Relaxed surfaces of Al2SbAs (I-42d)

Miller indices refer to the conventional cell with roughly a = 6.0 Å, c = 11.9 Å. A slab's termination, or an adsorbate's site, needn't be the most stable one. Unless it was free, the lattice is the bulk crystal's, which may come from another functional.

A (110) slab (12 Al, 6 As and 6 Sb atoms), relaxed in r2SCAN+rVV10:
24
Lattice="7.2252 0 0 -2.3841 6.8205 0 0 0 24.9546" pbc="T T F"
Sb 2.501 3.327 6.924
As -2.337 6.808 7.076
Al 2.784 5.819 7.706
Al 0.219 2.3 7.805
Al -1.328 5.949 9.149
Al 3.566 2.73 9.311
As 5.943 3.476 9.328
Sb 3.511 0.076 9.418
Al -0.011 2.705 11.336
Sb 7.156 0.04 11.408
As 2.348 3.468 11.361
Al 2.287 5.934 11.612
Al 3.479 2.524 13.342
Sb 5.964 3.45 13.547
As 3.54 0.057 13.593
Al -1.203 6.115 13.618
Sb 2.319 3.486 15.537
As 7.135 0.065 15.627
Al 2.374 6.14 15.643
Al -0.136 2.538 15.806
Al -0.973 5.71 17.15
Al 3.976 2.409 17.248
As -1.145 3.397 17.879
Sb 1.309 6.738 18.03

A (102) slab (20 Al, 10 As and 10 Sb atoms), relaxed in r2SCAN+rVV10:
40
Lattice="5.9142 0 0 0 16.6963 0 0 0 22.8474" pbc="T T F"
Sb 0.095 0.01 6.91
Sb 0.027 12.456 6.901
As 0.108 4.238 7.143
As 0.036 8.338 7.125
Al 4.806 2.226 7.676
Al 4.65 14.61 7.723
Al 4.879 6.265 7.774
Al 4.729 10.304 7.824
Al 1.317 8.453 9.221
Al 1.457 12.488 9.171
Sb 2.811 2.081 9.349
As 2.814 10.421 9.334
As 2.811 14.575 9.316
Al 1.331 16.57 9.289
Al 1.191 4.187 9.354
Sb 2.813 6.275 9.372
Al 4.318 14.688 11.29
Al 4.486 2.071 11.424
Al 4.147 10.419 11.424
Sb 5.826 12.494 11.353
As 5.821 16.673 11.35
As 5.821 4.166 11.497
Sb 5.826 8.345 11.495
Al 4.318 6.151 11.557
Sb 2.811 2.061 13.498
As 2.811 6.264 13.532
As 2.814 10.418 13.514
Sb 2.813 14.564 13.476
Al 1.191 16.652 13.494
Al 1.331 4.269 13.559
Al 1.317 12.386 13.626
Al 1.457 8.351 13.676
Al 4.729 10.535 15.023
Al 4.65 6.229 15.125
Al 4.879 14.574 15.073
Al 4.806 1.916 15.171
As 0.036 12.501 15.723
As 0.108 16.601 15.704
Sb 0.095 4.133 15.937
Sb 0.027 8.382 15.947

A (211) slab (16 Al, 8 As and 8 Sb atoms), relaxed in r2SCAN+rVV10 with the first 12 atoms held:
32
Lattice="7.2252 0 0 -0.0364 11.0524 0 0 0 24.348" pbc="T T F"
Sb 2.384 6.313 10.366
Al 7.134 7.227 10.621
As 1.192 2.366 11.011
Al 6.069 3.113 11.198
As 7.189 9.47 11.656
Al 4.841 10.135 12.047
Sb 5.997 5.522 12.301
Al 3.522 6.353 12.76
Sb 4.805 1.574 12.947
Al 2.33 2.488 13.201
As 3.576 8.679 13.592
Al 1.228 9.427 13.779
Sb 1.039 3.362 7.052
Sb 0.325 0.576 7.457
Al 6.302 4.733 8.158
As 6.302 7.168 8.243
Al 5.246 0.981 8.539
As 4.657 3.235 9.109
Al 4.156 7.742 9.096
Al 2.264 3.813 9.392
Sb 3.587 10.26 9.638
Al 1.05 0.089 10.066
As 2.345 4.776 14.213
Al 7.193 5.476 14.713
Sb 1.134 0.781 14.809
Al 5.98 1.711 15.473
Al 5.139 9.171 15.457
Sb 0.19 7.922 15.735
Al 3.903 3.775 15.82
Al 3.202 1.324 16.281
As 6.193 3.998 16.388
As 4.981 11.023 16.987

A (103) slab (32 Al, 16 As and 16 Sb atoms), relaxed in r2SCAN+rVV10 with the first 22 atoms held:
64
Lattice="11.0525 0 0 3.1647 11.3971 0 0 0 27.3681" pbc="T T F"
As 11.808 2.859 11.639
As 13.39 8.558 11.639
Al 3.081 3.587 12.048
Al 4.664 9.285 12.048
As 4.699 1.764 12.457
As 6.282 7.463 12.457
Al 6.942 2.676 12.952
Al 8.525 8.374 12.952
Sb 8.643 0.669 13.275
Sb 10.226 6.368 13.275
Al 11.052 1.696 13.684
Al 12.635 7.394 13.684
Sb 3.117 5.272 14.093
Sb 4.699 10.971 14.093
Al 4.027 0.416 14.416
Al 5.609 6.115 14.416
As 7.061 4.177 14.911
As 8.643 9.876 14.911
Al 9.387 4.905 15.32
Al 10.969 10.603 15.32
As 11.005 3.082 15.729
As 12.587 8.781 15.729
Sb 1.238 2.192 7.245
Sb 3.197 8.369 7.253
Al 3.493 10.966 7.777
As 5.507 1.254 8.169
As 7.167 6.939 8.246
Al 3.643 2.796 8.322
Al 5.506 8.633 8.415
As 11.082 6.041 8.974
As 9.406 0.413 9.166
Al 7.557 2.025 9.158
Al 9.26 7.573 9.245
Al 2.152 7.168 9.55
Al 0.489 1.542 9.678
Sb 3.817 5.01 9.867
Sb 5.456 10.783 10.005
Al 4.769 0.395 10.36
Al 6.288 6.019 10.363
Sb 7.931 3.99 10.841
Sb 9.451 9.669 10.82
Al 10.469 4.896 11.054
Al 11.962 10.488 11.154
Al 3.752 9.688 16.21
Al 2.152 4.146 16.318
Sb 3.868 2.069 16.514
Sb 5.475 7.688 16.556
Al 6.289 3.046 17.008
Al 7.901 8.638 17.004
Sb 7.873 0.894 17.359
Sb 9.508 6.505 17.509
Al 10.519 1.819 17.682
Al 12.054 7.485 17.824
Al 3.104 0.191 18.162
Al 4.619 5.798 18.17
As 3.874 11.147 18.187
As 2.251 5.428 18.407
Al 8.476 4.52 19.043
Al 9.919 10.477 18.963
As 7.615 9.879 19.145
As 6.094 4.163 19.178
Al 9.657 0.056 19.598
Sb 10.239 2.768 20.115
Sb 11.759 9.06 20.121
